Relaxed point defects in Ca2ZnP2 (Cmc21)

Each is one defect in a periodic cell, named by the atoms that it adds and removes. Nearby atoms may have rearranged, and its site needn't be the most stable one. Unless it was free, the lattice is the bulk crystal's, which may come from another functional.

One P vacancy (Ca20P19Zn10, charge +3), loosely relaxed in r2SCAN+rVV10:
49
Lattice="-2.027 -7.7111 -6.9459 2.027 -7.7111 6.9459 -8.108 0 6.9459" pbc="T T T"
Ca -1.963 -8.211 -3.483
Zn -4.051 -6.296 -2.435
P -2.034 -5.055 -1.87
P -4.068 -8.69 -1.511
Ca -2.035 -10.845 -1.159
Ca -2.034 -7.228 -0.079
Ca -6.112 -7.241 -0.042
Zn -8.106 -9.157 1.028
Zn -4.056 -9.163 0.987
Zn 0.001 -9.208 0.971
P -4.041 -2.555 1.523
P -0.02 -2.587 1.543
Zn -2.03 -1.424 1.477
P -6.073 -10.308 1.575
P -2.013 -10.308 1.649
P -4.066 -6.729 1.943
P -2.037 -14.486 1.967
P 0.003 -6.754 1.953
P -8.108 -6.736 1.996
Ca -2.08 -4.553 2.134
Ca -6.082 -4.56 2.246
Ca 0.016 -12.264 2.258
Ca -4.055 -12.241 2.256
Ca -2.076 -8.122 3.341
Ca -6.055 -8.214 3.417
Ca -4.138 -0.474 3.472
Zn 0.002 -5.877 4.151
Zn -4.036 -6.252 4.432
Zn -6.115 -13.96 4.463
Zn -8.089 -6.258 4.473
P -4.099 -12.881 5.042
P -2 -5.142 5.036
P -8.145 -12.863 5.07
P -6.036 -5.141 5.06
P -3.938 -8.698 5.441
P -8.082 -8.684 5.457
P -6.216 -0.981 5.456
Ca -2.183 -11.021 5.722
Ca -6.09 -10.879 5.724
Ca -7.975 -3.308 5.744
Ca -4.043 -3.165 5.724
Ca -6.055 -7.241 6.87
Ca -8.074 -14.91 6.98
Ca -2.064 -7.196 6.957
Zn -4.07 -9.158 7.941
P -6.073 -10.31 8.559
P -4.059 -6.721 8.91
Ca -6.017 -4.526 9.137
Ca -6.043 -8.139 10.291

One P vacancy (Ca20P19Zn10, charge -3, atomic moments summing to 0.6 μB), relaxed in r2SCAN+rVV10:
49
Lattice="-2.027 -7.7111 -6.9459 2.027 -7.7111 6.9459 -8.108 0 6.9459" pbc="T T T"
Ca -1.988 -8.108 -3.498
Zn -3.916 -5.991 -2.462
P -4.018 -8.707 -1.48
Ca -2.008 -10.851 -1.231
Ca -1.992 -6.904 -0.272
Ca -6.055 -7.193 -0.075
Zn -0.065 -9.199 0.927
Zn -3.988 -9.154 0.957
Zn -8.086 -9.139 1.006
Zn -2.014 -1.537 0.976
P -2.018 -10.39 1.611
P -6.049 -10.308 1.621
P -4.075 -2.603 1.692
P 0.049 -2.599 1.69
P -2.012 -14.482 1.896
P -8.095 -6.732 1.916
P -0.015 -6.768 1.964
P -4.04 -6.739 1.984
Ca -4.035 -12.308 2.218
Ca -2.017 -4.564 2.244
Ca -6.141 -4.527 2.364
Ca 0.035 -12.265 2.576
Ca -2.027 -8.259 3.395
Ca -6.12 -8.139 3.447
Ca -3.998 -0.412 3.446
Zn -0.021 -6.239 4.403
Zn -6.141 -14.009 4.453
Zn -3.998 -6.217 4.467
Zn -8.236 -5.905 4.503
P -8.151 -12.855 4.995
P -4.151 -12.857 5.004
P -5.968 -5.118 5.132
P -1.99 -5.119 5.095
P -4.029 -8.758 5.442
P -0.007 -8.841 5.434
P -6.089 -1.015 5.431
P -8.118 -8.771 5.456
Ca -6.129 -10.909 5.687
Ca -4.018 -3.133 5.715
Ca -2.027 -11.002 5.84
Ca -8.129 -3.256 5.836
Ca -6.116 -7.272 6.845
Ca -8.123 -14.913 6.873
Ca -2.011 -7.284 6.868
Zn -4.071 -9.185 7.953
P -6.106 -10.332 8.464
P -4.076 -6.783 8.899
Ca -6.064 -4.592 9.129
Ca -6.12 -8.291 10.36

One P vacancy (Ca20P19Zn10, charge +1), loosely relaxed in r2SCAN+rVV10:
49
Lattice="-2.027 -7.7111 -6.9459 2.027 -7.7111 6.9459 -8.108 0 6.9459" pbc="T T T"
Ca -2.021 -8.21 -3.516
Zn -4.059 -6.261 -2.47
P -2.037 -5.07 -1.893
P -4.064 -8.669 -1.49
Ca -2.032 -10.844 -1.199
Ca -0.029 -14.941 -0.05
Ca -2.034 -7.203 -0.066
Ca -6.099 -7.222 -0.048
Zn -8.114 -9.164 1.002
Zn -4.056 -9.163 1.001
Zn -0.005 -9.162 0.997
Zn -2.03 -1.459 1.083
P -6.076 -10.319 1.594
P -2.016 -10.311 1.63
P -4.048 -2.602 1.576
P -0.002 -2.602 1.579
P -2.029 -14.481 1.97
P -8.12 -6.742 1.976
P -4.052 -6.739 1.973
P -0.003 -6.731 1.964
Ca 0.004 -12.281 2.223
Ca -6.085 -4.564 2.241
Ca -2.034 -4.549 2.225
Ca -4.048 -12.268 2.253
Ca -6.07 -8.202 3.413
Ca -2.023 -8.161 3.406
Ca -4.073 -0.498 3.43
Zn 0.002 -6.144 4.383
Zn -6.089 -13.963 4.473
Zn -8.107 -6.26 4.467
Zn -4.046 -6.247 4.462
P -8.113 -12.822 5.066
P -4.073 -12.822 5.073
P -6.074 -5.11 5.069
P -2.021 -5.093 5.052
P -6.141 -0.973 5.448
P -8.094 -8.669 5.454
P -3.995 -8.688 5.45
Ca -6.093 -10.853 5.722
Ca -2.086 -10.923 5.731
Ca -8.067 -3.219 5.742
Ca -4.06 -3.156 5.728
Ca -6.063 -7.225 6.889
Ca -2.007 -7.214 6.896
Zn -4.056 -9.165 7.948
P -6.082 -10.307 8.557
P -4.046 -6.742 8.918
Ca -6.056 -4.55 9.173
Ca -6.082 -8.155 10.345

One P vacancy (Ca20P19Zn10, charge -1), relaxed in r2SCAN+rVV10:
49
Lattice="-2.027 -7.7111 -6.9459 2.027 -7.7111 6.9459 -8.108 0 6.9459" pbc="T T T"
Ca -2.005 -8.181 -3.52
Zn -3.966 -6.012 -2.419
P -4.012 -8.698 -1.484
Ca -2.007 -10.873 -1.177
Ca -2.016 -6.988 -0.245
Ca -6.059 -7.214 -0.082
Zn -8.093 -9.165 0.979
Zn -3.991 -9.166 0.965
Zn -0.051 -9.176 0.966
Zn -2.013 -1.479 0.984
P -2.006 -10.39 1.648
P -6.056 -10.314 1.604
P -4.041 -2.625 1.608
P 0.011 -2.638 1.577
P -0.03 -6.744 1.942
P -2.005 -14.476 1.951
P -8.099 -6.765 1.953
P -4.016 -6.735 1.953
Ca -4.053 -12.3 2.244
Ca -6.079 -4.583 2.266
Ca -2.02 -4.544 2.359
Ca 0.006 -12.324 2.54
Ca -6.09 -8.175 3.431
Ca -2.03 -8.239 3.395
Ca -4.005 -0.451 3.438
Zn -0.022 -6.258 4.429
Zn -6.129 -13.983 4.453
Zn -3.995 -6.236 4.471
Zn -8.18 -6.036 4.506
P -8.154 -12.851 5.005
P -4.172 -12.832 5.044
P -5.974 -5.11 5.064
P -1.992 -5.128 5.125
P -0.003 -8.795 5.426
P -4.055 -8.707 5.449
P -6.076 -0.992 5.423
P -8.118 -8.709 5.465
Ca -6.152 -10.89 5.737
Ca -2.156 -10.904 5.724
Ca -8.017 -3.178 5.689
Ca -4.017 -3.14 5.726
Ca -8.112 -14.913 6.879
Ca -2.017 -7.273 6.899
Ca -6.093 -7.228 6.858
Zn -4.079 -9.195 7.98
P -6.108 -10.357 8.568
P -4.063 -6.784 8.904
Ca -6.061 -4.572 9.149
Ca -6.106 -8.212 10.348

One P vacancy (Ca20P19Zn10, charge +2, atomic moments summing to 0.3 μB), loosely relaxed in r2SCAN+rVV10:
49
Lattice="-2.027 -7.7111 -6.9459 2.027 -7.7111 6.9459 -8.108 0 6.9459" pbc="T T T"
Ca -1.984 -8.208 -3.5
Zn -4.056 -6.282 -2.452
P -2.036 -5.072 -1.888
P -4.059 -8.679 -1.499
Ca -2.033 -10.843 -1.169
Ca -2.035 -7.212 -0.068
Ca -0.018 -14.946 -0.023
Ca -6.101 -7.232 -0.049
Zn -8.111 -9.16 1.008
Zn -4.054 -9.163 0.999
Zn 0 -9.18 0.989
Zn -2.034 -1.443 1.348
P -4.05 -2.582 1.548
P -6.075 -10.312 1.585
P -2.012 -10.308 1.646
P -0.013 -2.598 1.557
P -2.038 -14.491 1.97
P -8.113 -6.743 1.975
P -4.06 -6.739 1.964
P 0.004 -6.732 1.955
Ca -4.054 -12.258 2.245
Ca 0.013 -12.279 2.233
Ca -6.084 -4.564 2.242
Ca -2.063 -4.557 2.176
Ca -6.065 -8.211 3.418
Ca -2.034 -8.143 3.388
Ca -4.112 -0.491 3.459
Zn 0 -5.972 4.244
Zn -4.041 -6.251 4.446
Zn -6.098 -13.963 4.471
Zn -8.098 -6.258 4.465
P -2.014 -5.111 5.046
P -8.126 -12.842 5.071
P -4.082 -12.846 5.055
P -6.057 -5.122 5.062
P -3.972 -8.697 5.445
P -8.093 -8.674 5.46
P -6.172 -0.98 5.452
Ca -2.117 -10.961 5.709
Ca -6.094 -10.862 5.724
Ca -8.037 -3.253 5.728
Ca -4.051 -3.158 5.728
Ca -6.057 -7.232 6.876
Ca -2.019 -7.224 6.906
Zn -4.066 -9.157 7.944
P -6.076 -10.307 8.562
P -4.05 -6.735 8.913
Ca -6.033 -4.536 9.155
Ca -6.075 -8.149 10.332

One P vacancy (Ca20P19Zn10, charge -2, atomic moments summing to 0.3 μB), relaxed in r2SCAN+rVV10:
49
Lattice="-2.027 -7.7111 -6.9459 2.027 -7.7111 6.9459 -8.108 0 6.9459" pbc="T T T"
Ca -2.008 -8.124 -3.514
Zn -3.95 -6.016 -2.474
P -4.012 -8.687 -1.478
Ca -2.014 -10.845 -1.215
Ca -2.018 -6.847 -0.28
Ca -6.058 -7.208 -0.087
Zn -0.07 -9.168 0.946
Zn -8.083 -9.152 0.991
Zn -3.979 -9.152 0.958
Zn -2.02 -1.522 0.98
P -2.006 -10.398 1.627
P -6.047 -10.316 1.6
P -4.072 -2.607 1.685
P 0.047 -2.598 1.663
P -2.02 -14.488 1.901
P -8.086 -6.758 1.917
P -0.016 -6.762 1.951
P -4.028 -6.743 1.963
Ca -4.047 -12.3 2.229
Ca -2.01 -4.547 2.248
Ca -6.092 -4.575 2.296
Ca 0.001 -12.334 2.531
Ca -2.027 -8.255 3.391
Ca -6.09 -8.171 3.428
Ca -4.008 -0.423 3.446
Zn -0.021 -6.258 4.427
Zn -6.137 -13.986 4.464
Zn -3.996 -6.238 4.465
Zn -8.195 -6.024 4.479
P -8.155 -12.842 5.016
P -4.159 -12.839 5.028
P -5.982 -5.118 5.087
P -1.994 -5.119 5.097
P -0.006 -8.807 5.431
P -6.09 -1.015 5.426
P -8.117 -8.693 5.464
P -4.04 -8.735 5.453
Ca -6.135 -10.887 5.724
Ca -4.019 -3.133 5.705
Ca -2.05 -10.987 5.832
Ca -8.112 -3.25 5.819
Ca -8.116 -14.928 6.874
Ca -2.021 -7.277 6.879
Ca -6.086 -7.245 6.865
Zn -4.077 -9.197 7.996
P -6.119 -10.36 8.54
P -4.07 -6.777 8.909
Ca -6.061 -4.576 9.155
Ca -6.109 -8.249 10.36

One interstitial P atom (Ca20P21Zn10, charge +1), relaxed in r2SCAN+rVV10:
51
Lattice="-2.027 -7.7111 -6.9459 2.027 -7.7111 6.9459 -8.108 0 6.9459" pbc="T T T"
Ca -2.026 -8.219 -3.477
Zn -4.082 -6.294 -2.514
P -2.078 -5.104 -2.135
P -4.038 -8.682 -1.479
Ca -2.049 -10.807 -1.157
Ca -6.056 -7.265 -0.057
Ca -1.993 -6.985 -0.06
Zn 0.003 -9.241 0.905
P 0.031 -4.885 0.876
Zn -8.044 -9.24 1.018
Zn -3.979 -9.128 1.004
Zn -2.071 -1.533 0.998
P -4.118 -2.602 1.526
P -5.994 -10.312 1.647
P -1.988 -10.306 1.655
P 0.013 -2.765 1.666
P -8.125 -6.859 1.938
P -2.033 -14.588 1.967
Ca -0.009 -12.355 2.026
P -4.023 -6.749 1.968
Ca -6.098 -4.598 2.063
Ca -3.998 -12.306 2.231
P -0.019 -6.627 2.243
Ca -2.276 -4.481 2.51
Ca -6.056 -8.162 3.434
Ca -4.079 -0.559 3.44
Ca -2.061 -8.193 3.472
Zn -8.109 -6.231 4.371
Zn -4.042 -6.247 4.501
Zn -6.064 -13.972 4.581
Zn 0.014 -6.208 4.721
P -6.055 -5.064 4.828
P -4.055 -12.816 5.099
P -2.048 -5.09 5.248
P -8.084 -12.788 5.312
P 0.013 -8.683 5.44
P -8.093 -8.596 5.495
P -4.09 -8.629 5.488
Ca -8.133 -3.214 5.502
P -6.081 -1.015 5.482
Ca -2.014 -10.878 5.644
Ca -6.041 -10.793 5.753
Ca -4.094 -3.178 5.8
Ca -8.103 -15.04 6.914
Ca -2.051 -7.286 6.94
Ca -6.11 -6.961 6.914
Zn -4.139 -9.124 7.941
P -6.106 -10.304 8.598
P -4.056 -6.72 8.988
Ca -5.834 -4.482 9.508
Ca -6.042 -8.176 10.402

One interstitial P atom (Ca20P21Zn10, charge +3), relaxed in r2SCAN+rVV10:
51
Lattice="-2.027 -7.7111 -6.9459 2.027 -7.7111 6.9459 -8.108 0 6.9459" pbc="T T T"
Ca -2.032 -8.244 -3.488
Zn -4.074 -6.293 -2.498
P -2.068 -5.127 -2.08
P -4.037 -8.682 -1.464
Ca -2.061 -10.834 -1.148
Ca -6.048 -7.242 -0.055
Ca -2.009 -7.088 -0.061
P -0.02 -4.835 0.779
Zn -0.004 -9.33 0.863
Zn -8.017 -9.201 0.995
Zn -3.991 -9.136 1.027
Zn -2.08 -1.506 0.95
P -4.119 -2.585 1.522
P -6.002 -10.298 1.619
P 0.019 -2.776 1.615
P -1.997 -10.284 1.677
P -2.01 -14.576 1.982
P -8.104 -6.859 1.969
P -4.033 -6.741 2.01
Ca -0.008 -12.358 2.056
Ca -6.106 -4.565 2.122
Ca -4.001 -12.297 2.231
P 0.04 -6.49 2.154
Ca -2.326 -4.444 2.507
Ca -4.069 -0.541 3.443
Ca -6.062 -8.207 3.456
Ca -2.036 -8.158 3.481
Zn -8.118 -6.277 4.414
Zn -6.062 -13.972 4.577
Zn -4.041 -6.279 4.551
Zn 0.023 -6.174 4.708
P -6.075 -5.119 4.926
P -4.049 -12.829 5.074
P -2.047 -5.099 5.214
P -8.076 -12.787 5.29
P 0.006 -8.637 5.436
Ca -8.156 -3.16 5.4
P -8.105 -8.649 5.485
P -4.061 -8.649 5.489
P -6.081 -1.009 5.479
Ca -2.029 -10.878 5.63
Ca -6.022 -10.829 5.769
Ca -4.095 -3.171 5.79
Ca -8.089 -15.022 6.918
Ca -6.089 -7.11 6.897
Ca -2.066 -7.255 6.957
Zn -4.119 -9.137 7.961
P -6.114 -10.284 8.628
P -4.078 -6.724 8.998
Ca -5.809 -4.454 9.506
Ca -6.051 -8.137 10.416

One interstitial P atom (Ca20P21Zn10, charge -1), relaxed in r2SCAN+rVV10:
51
Lattice="-2.027 -7.7111 -6.9459 2.027 -7.7111 6.9459 -8.108 0 6.9459" pbc="T T T"
Ca -2.006 -8.043 -3.509
Zn -4.007 -6.077 -2.449
P -1.941 -4.954 -2.032
P -4.038 -8.566 -1.489
Ca -2.035 -10.737 -1.276
Ca -6.064 -7.015 -0.08
Ca -2.024 -7.031 -0.064
P -4.045 -5.403 0.757
Zn -4.046 -9.154 0.947
Zn -8.078 -9.062 0.961
Zn -0.032 -9.083 0.975
Zn -1.995 -1.304 1.09
P -6.095 -10.288 1.535
P -1.996 -10.299 1.536
P 0.029 -2.491 1.645
P -4.042 -2.292 1.787
P -1.981 -14.337 1.959
P -8.055 -6.655 1.965
P -0.046 -6.654 2.02
Ca -4.054 -12.198 2.075
Ca 0.034 -12.19 2.157
P -4.037 -6.959 2.205
Ca -6.07 -4.368 2.377
Ca -2.022 -4.37 2.381
Ca -6.143 -8.236 3.434
Ca -1.953 -8.298 3.472
Ca -4.038 -0.204 3.487
Zn -6.126 -13.814 4.412
Zn -8.047 -6.126 4.436
Zn -0.041 -6.173 4.516
Zn -4.037 -6.243 4.607
P -4.098 -12.681 4.859
P -8.139 -12.706 5.071
P -6.059 -5.009 5.159
P -2.048 -5.017 5.193
P -6.087 -0.857 5.439
P -8.11 -8.593 5.46
P -4.055 -8.624 5.485
P 0.02 -8.61 5.504
Ca -6.067 -10.803 5.749
Ca -4.056 -2.999 5.65
Ca -8.104 -3.051 5.759
Ca -2.023 -10.9 5.968
Ca -8.087 -14.829 6.885
Ca -6.111 -7.156 6.916
Ca -2.023 -7.21 6.936
Zn -4.069 -9.033 8.012
P -6.079 -10.21 8.547
P -4.108 -6.637 8.906
Ca -6.093 -4.476 9.163
Ca -6.103 -8.105 10.383

One interstitial P atom (Ca20P21Zn10, charge +2, atomic moments summing to 0.5 μB), relaxed in r2SCAN+rVV10:
51
Lattice="-2.027 -7.7111 -6.9459 2.027 -7.7111 6.9459 -8.108 0 6.9459" pbc="T T T"
Ca -2.03 -8.233 -3.477
Zn -4.077 -6.293 -2.507
P -2.07 -5.114 -2.097
P -4.042 -8.683 -1.473
Ca -2.06 -10.819 -1.154
Ca -6.05 -7.251 -0.055
Ca -2.009 -7.054 -0.072
P -0.02 -4.861 0.826
Zn -0.002 -9.317 0.865
Zn -8.034 -9.222 0.998
Zn -3.988 -9.134 1.014
Zn -2.076 -1.514 0.961
P -4.116 -2.592 1.527
P -6.001 -10.306 1.635
P 0.01 -2.768 1.639
P -1.995 -10.298 1.669
P -2.013 -14.58 1.971
P -8.117 -6.86 1.951
P -4.018 -6.743 1.995
Ca -0.008 -12.356 2.059
Ca -6.1 -4.584 2.101
Ca -4.001 -12.306 2.233
P 0.014 -6.54 2.197
Ca -2.308 -4.453 2.529
Ca -6.057 -8.185 3.445
Ca -4.072 -0.543 3.438
Ca -2.044 -8.177 3.476
Zn -8.114 -6.249 4.388
Zn -4.04 -6.272 4.537
Zn -6.06 -13.971 4.576
Zn 0.017 -6.185 4.716
P -6.064 -5.091 4.89
P -4.05 -12.82 5.089
P -2.049 -5.094 5.24
P -8.079 -12.783 5.297
P 0.006 -8.655 5.429
Ca -8.142 -3.175 5.448
P -8.097 -8.628 5.485
P -4.07 -8.643 5.488
P -6.077 -1.009 5.474
Ca -2.018 -10.88 5.64
Ca -6.025 -10.815 5.76
Ca -4.091 -3.169 5.798
Ca -8.094 -15.027 6.908
Ca -6.099 -7.055 6.898
Ca -2.057 -7.269 6.951
Zn -4.126 -9.131 7.951
P -6.109 -10.295 8.615
P -4.075 -6.719 8.988
Ca -5.822 -4.462 9.508
Ca -6.045 -8.154 10.41

One interstitial Ca atom (Ca21P20Zn10, charge +2), loosely relaxed in r2SCAN+rVV10:
51
Lattice="-2.027 -7.7111 -6.9459 2.027 -7.7111 6.9459 -8.108 0 6.9459" pbc="T T T"
Ca -2.019 -8.223 -3.56
Zn -4.053 -6.267 -2.533
P -2.006 -5.185 -1.918
P -4.042 -8.734 -1.567
Ca -1.978 -10.868 -1.471
Ca -6.089 -7.33 -0.062
Ca -2.007 -7.27 -0.09
Zn -4.035 -9.2 0.83
Ca -4.056 -12.61 1.044
Zn -8.131 -9.261 0.958
Zn 0.004 -9.238 0.999
Zn -1.956 -1.572 1.064
P -6.024 -10.422 1.465
P -2.06 -10.438 1.482
P 0.041 -2.736 1.656
P -4.024 -2.692 1.753
P -2.039 -14.537 1.903
P -8.121 -6.819 1.939
P -4.034 -6.861 1.969
P 0.019 -6.84 1.96
Ca -0.038 -12.365 2.243
Ca -6.08 -4.694 2.232
Ca -1.987 -4.687 2.292
Ca -4.05 -10.839 3.418
Ca -6.174 -8.255 3.379
Ca -1.922 -8.271 3.382
Ca -4.044 -0.459 3.407
Zn -6.065 -13.988 4.418
Zn -4.061 -6.39 4.435
Zn 0.028 -6.375 4.499
Zn -8.094 -6.311 4.452
P -8.118 -12.901 5.005
P -2.035 -5.291 5.144
P -6.057 -5.22 5.058
P -4.057 -12.901 5.174
P -4.083 -8.917 5.403
P 0.041 -8.848 5.444
P -6.08 -1.03 5.43
P -8.092 -8.761 5.451
Ca -4.106 -3.155 5.463
Ca -8.071 -3.245 5.707
Ca -1.886 -11.089 6.001
Ca -6.229 -11.02 5.954
Ca -2.038 -7.654 6.827
Ca -8.105 -14.991 6.859
Ca -6.06 -7.334 6.873
Zn -4.096 -9.342 8.064
P -6.112 -10.434 8.661
P -4.034 -6.859 8.856
Ca -6.03 -4.676 9.115
Ca -6.06 -8.263 10.379

One interstitial Ca atom (Ca21P20Zn10, charge +1, atomic moments summing to 0.4 μB), relaxed in r2SCAN+rVV10:
51
Lattice="-2.027 -7.7111 -6.9459 2.027 -7.7111 6.9459 -8.108 0 6.9459" pbc="T T T"
Ca -2.018 -8.231 -3.555
Zn -4.049 -6.287 -2.505
P -2.009 -5.192 -1.917
P -4.034 -8.738 -1.551
Ca -1.977 -10.88 -1.436
Ca -2.002 -7.271 -0.079
Ca -6.087 -7.342 -0.048
Zn -4.025 -9.193 0.87
Ca -4.069 -12.62 1.041
Zn -8.124 -9.268 0.961
Zn 0.002 -9.251 0.996
Zn -1.967 -1.568 1.051
P -6.018 -10.428 1.443
P -2.056 -10.444 1.483
P 0.038 -2.727 1.649
P -4.027 -2.672 1.746
P -2.039 -14.543 1.911
P -8.12 -6.819 1.949
P -4.028 -6.796 1.971
P 0.019 -6.839 1.962
Ca -0.042 -12.371 2.242
Ca -6.074 -4.681 2.232
Ca -1.99 -4.668 2.3
Ca -4.065 -10.89 3.407
Ca -1.959 -8.282 3.378
Ca -6.128 -8.243 3.366
Ca -4.045 -0.449 3.41
Zn -6.061 -13.967 4.405
Zn -8.089 -6.313 4.448
Zn -4.054 -6.342 4.43
Zn 0.014 -6.368 4.486
P -8.12 -12.904 5.003
P -2.028 -5.267 5.135
P -6.065 -5.209 5.064
P -4.051 -12.93 5.198
P -4.086 -8.972 5.376
P 0.034 -8.861 5.444
P -8.082 -8.771 5.446
P -6.081 -1.035 5.435
Ca -4.102 -3.157 5.455
Ca -8.079 -3.244 5.701
Ca -1.91 -11.098 6.001
Ca -6.207 -11.026 5.958
Ca -2.061 -7.649 6.805
Ca -8.106 -14.998 6.857
Ca -6.043 -7.335 6.859
Zn -4.103 -9.326 8.043
P -6.111 -10.44 8.666
P -4.032 -6.834 8.862
Ca -6.028 -4.67 9.112
Ca -6.061 -8.258 10.378

One interstitial Zn atom (Ca20P20Zn11, charge +2), relaxed in r2SCAN+rVV10:
51
Lattice="-2.027 -7.7111 -6.9459 2.027 -7.7111 6.9459 -8.108 0 6.9459" pbc="T T T"
Ca -1.984 -8.108 -3.522
Zn -4.057 -6.189 -2.483
P -2.04 -5.144 -1.7
P -4.084 -8.79 -1.632
Ca -1.93 -10.922 -1.16
Ca -2.041 -7.484 -0.102
Ca -6.106 -7.278 -0.043
Zn 0.063 -9.211 1.008
Zn -2.069 -1.306 0.963
Zn -4.1 -9.277 1.093
Zn -8.166 -9.125 1.085
P -6.132 -10.352 1.633
P -2.009 -10.349 1.6
Ca -2.026 -4.843 1.621
P -0.139 -2.613 1.713
P -3.933 -2.624 1.75
P -4.068 -6.856 1.904
P 0.017 -6.817 1.91
P -2.036 -14.376 1.979
P -8.115 -6.725 2.003
Ca -6.067 -4.595 2.207
Ca -4.059 -12.227 2.379
Ca 0.034 -12.233 2.374
Ca -6.083 -8.217 3.444
Ca -2.012 -8.222 3.404
Ca -4.125 -0.371 3.425
Zn -2.068 -2.723 3.55
Zn 0.012 -6.187 4.33
Zn -4.062 -6.204 4.359
Zn -6.089 -13.902 4.486
Zn -8.097 -6.251 4.536
P -2.042 -4.928 4.729
P -8.107 -12.78 5.001
P -6.094 -5.095 5.044
P -4.041 -12.812 5.161
P -8.076 -8.72 5.439
P -3.993 -8.633 5.485
P -0.028 -8.59 5.461
P -6.121 -0.961 5.509
Ca -8.133 -3.089 5.719
Ca -6.059 -10.852 5.757
Ca -2.027 -10.793 5.787
Ca -4.197 -3.173 5.805
Ca -2.031 -6.963 6.81
Ca -8.119 -14.814 6.883
Ca -6.062 -7.214 6.869
Zn -4.012 -9.089 8.004
P -6.019 -10.332 8.582
P -4.053 -6.703 8.913
Ca -6.11 -4.574 9.156
Ca -6.066 -8.186 10.378

P in place of one Ca atom (Ca19P21Zn10, charge +1), relaxed in r2SCAN+rVV10:
50
Lattice="-2.027 -7.7111 -6.9459 2.027 -7.7111 6.9459 -8.108 0 6.9459" pbc="T T T"
Ca -2.03 -8.154 -3.562
Zn -4.074 -6.258 -2.489
P -2.027 -5.096 -1.966
P -4.122 -8.682 -1.478
Ca -2.077 -10.823 -1.204
Ca -2.036 -7.196 -0.084
Ca -6.088 -7.182 -0.003
Zn -4.052 -9.182 1.016
Zn -0.009 -9.228 0.963
Zn -8.173 -9.096 1.107
Zn -1.963 -1.385 1.107
P -6.09 -10.332 1.624
P -2.004 -10.343 1.623
P -4.039 -2.598 1.579
P 0.01 -2.655 1.661
P -2.105 -14.488 2.037
Ca 0.005 -12.496 1.959
P -8.037 -6.767 2.027
P -4.028 -6.751 1.991
P 0.005 -6.725 1.954
Ca -2.053 -4.542 2.248
Ca -4.022 -12.259 2.268
Ca -6.064 -4.568 2.278
Ca -6.048 -8.223 3.432
Ca -1.993 -8.195 3.397
Ca -4.099 -0.508 3.424
Zn -0.061 -6.129 4.338
Zn -6.016 -13.855 4.36
Zn -8.076 -6.239 4.438
Zn -4.044 -6.251 4.471
P -4.052 -12.785 5.102
P -6.067 -5.084 5.115
P -2.039 -5.08 5.085
P -8.116 -13.026 5.268
P -8.105 -8.725 5.448
P -3.972 -8.681 5.455
P 0.216 -8.498 5.558
P -6.286 -0.794 5.56
Ca -6.047 -10.854 5.744
Ca -2.007 -10.916 5.735
Ca -8.126 -3.209 5.777
Ca -4.051 -3.188 5.802
Ca -6.076 -7.246 6.882
Ca -2.011 -7.185 6.935
Zn -4.051 -9.216 7.917
P -6.077 -10.355 8.538
P -4.072 -6.723 8.921
Ca -6.073 -4.576 9.172
Ca -6.085 -8.217 10.285
P -6.085 -7.349 13.297

P in place of one Ca atom (Ca19P21Zn10, charge -1), relaxed in r2SCAN+rVV10:
50
Lattice="-2.027 -7.7111 -6.9459 2.027 -7.7111 6.9459 -8.108 0 6.9459" pbc="T T T"
Ca -2.036 -8.136 -3.5
Zn -4.014 -6.165 -2.521
P -2.048 -5.122 -1.675
P -4.09 -8.682 -1.497
Ca -2.036 -10.891 -1.205
Ca -0.023 -14.574 0.01
Ca -2.076 -7.323 -0.012
Ca -6.107 -7.149 -0.023
Zn -8.161 -9.295 0.835
Zn -4.085 -9.214 0.971
Zn -2.01 -1.381 1.026
Zn -0.068 -9.257 1.097
P -6.127 -10.326 1.561
P -2.088 -10.349 1.617
P -4.031 -2.626 1.605
P -0.004 -2.584 1.617
P -2.073 -14.497 1.993
P -0.031 -6.832 1.962
P -4.085 -6.742 2.038
Ca -2.026 -4.604 2.128
Ca -4.026 -12.274 2.228
P -8.035 -6.567 2.185
Ca -5.959 -4.55 2.416
Ca -2.073 -8.243 3.43
Ca -4.055 -0.485 3.424
Ca -6.103 -8.266 3.462
Zn -6.089 -13.919 4.411
Zn -0.067 -6.248 4.424
Zn -4.093 -6.265 4.522
Zn -8.134 -6.214 4.65
P -8.173 -12.788 4.795
P -4.067 -12.797 5.03
P -2.07 -5.093 5.036
P -6.091 -5.076 5.251
P -8.11 -8.733 5.5
P -4.086 -8.73 5.468
P -0.004 -8.613 5.492
P -6.12 -0.888 5.475
Ca -2.006 -10.867 5.699
Ca -8.203 -3.094 5.665
Ca -4.044 -3.11 5.685
Ca -6.163 -11.013 5.871
Ca -6.106 -7.316 6.909
Ca -2.048 -7.219 6.891
Zn -4.04 -9.279 7.922
P -6.923 -12.411 8.343
P -6.093 -10.404 8.799
P -4.08 -6.831 8.898
Ca -6.115 -4.614 8.98
Ca -6.114 -8.126 10.44
